Relaxed structures: P63/mmc YCuO2(11-20) on Pnma SrH2(001)

1 cell of YCuO2(11-20) on 3 of SrH2(001), with [1-100] along [100]; the film is strained by +3.7% and +1.3% in the plane and −1.8% along its normal. The learned potential PET-MAD placed the film on the substrate, for up to three pairs of terminations. DFT then relaxed up to 6 Å on each side of the interface, with the rest of the substrate held and the rest of the film rigid, and the same atoms of each slab alone.

The interface (22 Cu, 60 H, 44 O, 30 Sr and 22 Y atoms), relaxed in r2SCAN+rVV10:
178
Lattice="0 6.319 0 -11.494 0 0 0 0 50.4" pbc="T T F"
H -10.528 6.107 7.497
H -6.697 6.107 7.497
H -2.866 6.107 7.497
H -8.62 2.343 7.948
H -4.789 2.343 7.948
H -0.958 2.343 7.948
Sr -8.618 4.748 7.892
Sr -4.787 4.748 7.892
Sr -0.955 4.748 7.892
H -10.537 4.014 9.131
H -6.705 4.014 9.131
H -2.874 4.014 9.131
Sr -10.535 1.609 9.286
Sr -6.704 1.609 9.286
Sr -2.872 1.609 9.286
H -8.623 6.146 9.913
H -4.792 6.146 9.913
H -0.961 6.146 9.913
H -8.622 3.001 10.915
H -4.791 3.001 10.915
H -0.96 3.001 10.915
Sr -10.536 4.798 11.387
Sr -6.704 4.798 11.387
Sr -2.873 4.798 11.387
H -10.536 0.925 11.661
H -6.705 0.925 11.661
H -2.873 0.925 11.661
H -8.62 5.398 12.686
H -4.789 5.398 12.686
H -0.958 5.398 12.686
Sr -8.62 1.513 12.988
Sr -4.789 1.513 12.988
Sr -0.958 1.513 12.988
H -10.536 3.328 13.466
H -6.705 3.328 13.466
H -2.874 3.328 13.466
H -10.536 0.169 14.513
H -6.705 0.169 14.513
H -2.874 0.169 14.513
Sr -8.62 4.673 14.991
Sr -4.789 4.673 14.991
Sr -0.958 4.673 14.991
H -8.62 2.239 15.293
H -4.789 2.239 15.293
H -0.958 2.239 15.293
H -10.536 4.08 16.329
H -6.705 4.08 16.329
H -2.874 4.08 16.329
Sr -10.536 1.646 16.631
Sr -6.705 1.646 16.631
Sr -2.874 1.646 16.631
H -8.62 6.15 17.109
H -4.789 6.15 17.109
H -0.958 6.15 17.109
H -8.62 2.991 18.156
H -4.789 2.991 18.156
H -0.958 2.991 18.156
Sr -10.536 4.806 18.634
Sr -6.705 4.806 18.634
Sr -2.874 4.806 18.634
H -10.536 0.921 18.936
H -6.705 0.921 18.936
H -2.874 0.921 18.936
H -4.784 5.392 19.933
H -0.964 5.392 19.933
H -8.621 5.392 19.986
Sr -8.621 1.516 20.309
Sr -4.776 1.492 20.263
Sr -0.972 1.492 20.263
H -2.874 3.34 20.703
H -10.556 3.332 20.798
H -6.687 3.332 20.798
H -10.595 0.126 21.71
H -6.65 0.126 21.709
H -2.876 0.135 21.721
Sr -4.734 4.638 22.201
Sr -1.018 4.638 22.201
Sr -8.623 4.703 22.304
H -4.738 2.23 22.56
H -1.014 2.23 22.56
H -8.623 2.371 22.641
H -2.876 4.036 23.609
H -8.624 0.139 23.844
Sr -10.597 1.519 23.842
Sr -6.651 1.519 23.842
H -10.621 4.091 23.878
H -6.627 4.091 23.875
Sr -2.876 1.603 24.014
H -4.752 6.14 24.182
H -1.002 6.141 24.182
O -4.637 2.755 25.847
O -1.121 2.756 25.848
Y -5.643 4.791 25.836
Y -0.115 4.792 25.837
O -10.448 0.39 25.989
O -6.804 0.388 25.988
Cu -8.626 0.295 26.06
Cu -2.879 3.093 26.456
O -6.8 3.726 27.446
Y -5.731 1.629 27.467
Y -0.028 1.631 27.468
O -10.455 3.73 27.451
Cu -8.627 3.784 27.464
O -4.675 5.837 27.542
O -1.083 5.838 27.544
Cu -2.88 5.713 27.568
O -10.459 0.562 29.238
Cu -8.627 0.556 29.191
O -6.794 0.561 29.238
O -4.71 2.72 29.238
O -1.053 2.723 29.236
Cu -2.882 2.755 29.15
Y -11.454 4.793 29.245
Y -5.804 4.79 29.242
Y -5.753 1.617 30.956
Y -0.006 1.622 30.955
O -10.457 3.697 30.955
Cu -8.629 3.714 30.954
O -6.801 3.722 30.957
O -4.709 5.832 30.957
Cu -2.881 5.842 30.955
O -1.052 5.864 30.956
O -10.457 0.538 32.683
Cu -8.629 0.555 32.682
O -6.801 0.562 32.685
O -4.709 2.672 32.685
Cu -2.881 2.683 32.683
O -1.052 2.704 32.684
Y -5.753 4.776 32.684
Y -0.006 4.781 32.683
Y -5.753 1.617 34.412
Y -0.006 1.622 34.41
O -10.457 3.697 34.411
Cu -8.629 3.714 34.41
O -6.801 3.722 34.413
O -4.709 5.832 34.412
Cu -2.881 5.842 34.411
O -1.052 5.864 34.411
O -10.457 0.538 36.139
Cu -8.629 0.555 36.137
O -6.801 0.562 36.14
O -4.709 2.672 36.14
Cu -2.881 2.683 36.139
O -1.052 2.704 36.139
Y -5.753 4.776 36.14
Y -0.006 4.781 36.138
Y -5.753 1.617 37.868
Y -0.006 1.622 37.866
O -10.457 3.697 37.867
Cu -8.629 3.714 37.865
O -6.801 3.722 37.868
O -4.709 5.832 37.868
Cu -2.881 5.842 37.867
O -1.052 5.864 37.867
Y -5.754 4.777 39.547
Y -0.007 4.78 39.539
Cu -8.628 0.547 39.612
O -6.791 0.549 39.597
O -10.465 0.55 39.594
O -4.721 2.686 39.598
Cu -2.883 2.693 39.614
O -1.047 2.689 39.593
Cu -8.632 3.798 41.247
O -10.447 3.731 41.304
O -6.818 3.731 41.311
O -4.7 5.825 41.315
Cu -2.884 5.756 41.255
O -1.069 5.824 41.305
Y -5.755 1.62 41.432
Y -0.006 1.618 41.426
Cu -8.63 0.323 42.805
Cu -2.883 2.923 42.801
O -10.432 0.344 42.906
O -6.829 0.349 42.911
O -4.684 2.892 42.911
O -1.083 2.883 42.907
Y -5.759 4.778 42.868
Y -0.013 4.778 42.861

The strained slab of P63/mmc YCuO2(11-20) alone (22 Cu, 44 O and 22 Y atoms), relaxed in r2SCAN+rVV10:
88
Lattice="0 6.319 0 -11.494 0 0 0 0 30.24" pbc="T T F"
O -10.44 0.352 6.627
O -6.837 0.355 6.625
O -4.692 2.901 6.626
O -1.089 2.897 6.627
Cu -8.638 0.324 6.695
Cu -2.89 2.931 6.697
Y -5.766 4.786 6.67
Y -0.022 4.787 6.674
Y -5.764 1.627 8.1
Y -0.015 1.628 8.103
O -10.452 3.738 8.225
O -6.826 3.735 8.221
O -4.703 5.836 8.219
O -1.078 5.837 8.227
Cu -8.639 3.812 8.266
Cu -2.891 5.76 8.265
Cu -8.635 0.547 9.91
O -10.469 0.554 9.935
O -6.8 0.554 9.935
O -4.725 2.698 9.934
Cu -2.89 2.708 9.91
O -1.056 2.701 9.935
Y -5.763 4.785 9.985
Y -0.016 4.788 9.989
Y -5.76 1.624 11.664
Y -0.014 1.629 11.663
O -10.465 3.705 11.663
Cu -8.636 3.722 11.662
O -6.808 3.729 11.665
O -4.717 5.84 11.665
Cu -2.888 5.85 11.663
O -1.06 5.872 11.663
O -10.465 0.546 13.391
Cu -8.636 0.562 13.389
O -6.808 0.57 13.393
O -4.717 2.68 13.392
Cu -2.888 2.691 13.391
O -1.06 2.712 13.391
Y -5.76 4.784 13.392
Y -0.014 4.789 13.39
Y -5.76 1.624 15.12
Y -0.014 1.629 15.118
O -10.465 3.705 15.119
Cu -8.636 3.722 15.117
O -6.808 3.729 15.12
O -4.717 5.84 15.12
Cu -2.888 5.85 15.119
O -1.06 5.872 15.119
O -10.465 0.546 16.847
Cu -8.636 0.562 16.845
O -6.808 0.57 16.848
O -4.717 2.68 16.848
Cu -2.888 2.691 16.847
O -1.06 2.712 16.847
Y -5.76 4.784 16.848
Y -0.014 4.789 16.846
Y -5.76 1.624 18.576
Y -0.014 1.629 18.574
O -10.465 3.705 18.574
Cu -8.636 3.722 18.573
O -6.808 3.729 18.576
O -4.717 5.84 18.576
Cu -2.888 5.85 18.574
O -1.06 5.872 18.575
Y -0.015 4.788 20.247
O -10.473 0.558 20.301
Cu -8.635 0.555 20.32
O -6.798 0.557 20.305
O -4.728 2.694 20.306
Cu -2.891 2.7 20.322
O -1.054 2.697 20.301
Y -5.761 4.785 20.255
O -10.455 3.739 22.012
O -6.825 3.739 22.019
Cu -8.64 3.806 21.954
O -4.707 5.833 22.023
Cu -2.892 5.764 21.963
O -1.077 5.832 22.013
Y -5.762 1.627 22.14
Y -0.014 1.626 22.134
Cu -8.638 0.331 23.513
Cu -2.89 2.931 23.509
O -10.44 0.352 23.614
O -6.837 0.357 23.619
O -4.692 2.9 23.619
O -1.09 2.891 23.615
Y -5.767 4.786 23.575
Y -0.02 4.786 23.568
